Relaxed crystal structures

Zr2MoO6 (P-1), relaxed in r2SCAN+rVV10:
{"group": "P-1", "cell": {"a": 8.118, "b": 4.859, "c": 5.737, "alpha": 91, "beta": 105.02, "gamma": 87.83}, "sites": [["Zr", "1a", 0, 0, 0], ["Zr", "1g", 0, 0.5, 0.5], ["Mo", "2i", 0.359, 0.0013, 0.8245], ["Zr", "2i", 0.328, 0.4869, 0.2935], ["O", "2i", 0.1223, 0.7874, 0.7647], ["O", "2i", 0.1011, 0.698, 0.253], ["O", "2i", 0.2318, 0.1989, 0.0415], ["O", "2i", 0.2339, 0.2701, 0.5467], ["O", "2i", 0.4527, 0.7438, 0.1157], ["O", "2i", 0.4366, 0.7396, 0.6079]]}

UMoO5 (P2221), relaxed in r2SCAN+rVV10:
{"group": "P222_1", "cell": {"a": 6.357, "b": 4.128, "c": 7.359}, "sites": [["U", "2a", 0.0467, 0, 0], ["Mo", "2d", 0.5, 0.1072, 0.25], ["O", "2b", 0.0537, 0.5, 0], ["O", "2a", 0.429, 0, 0], ["O", "2d", 0.5, 0.5179, 0.25], ["O", "4e", 0.2005, 0.0078, 0.2929]]}

UMoO4 (P2/c), relaxed in r2SCAN+rVV10:
{"group": "P2/c", "cell": {"a": 4.923, "b": 5.797, "c": 5.454, "beta": 93.43}, "sites": [["Mo", "2e", 0, 0.1566, 0.25], ["U", "2f", 0.5, 0.6894, 0.25], ["O", "4g", 0.2248, 0.0952, 0.9429], ["O", "4g", 0.2709, 0.3983, 0.4052]]}

TaMoO4 (P2/c), relaxed in r2SCAN+rVV10:
{"group": "P2/c", "cell": {"a": 4.753, "b": 5.786, "c": 5.059, "beta": 91.13}, "sites": [["Mo", "2e", 0, 0.1365, 0.25], ["Ta", "2f", 0.5, 0.6596, 0.25], ["O", "4g", 0.2468, 0.1286, 0.9091], ["O", "4g", 0.2774, 0.387, 0.4205]]}

La2MoO6 (Ccce), relaxed in r2SCAN+rVV10:
{"group": "Ccce", "origin": 1, "cell": {"a": 16.014, "b": 5.765, "c": 5.774}, "sites": [["Mo", "4a", 0, 0, 0], ["La", "8e", 0.3274, 0, 0], ["O", "8h", 0.25, 0.25, 0.2557], ["O", "16i", 0.0705, 0.1689, 0.1682]]}
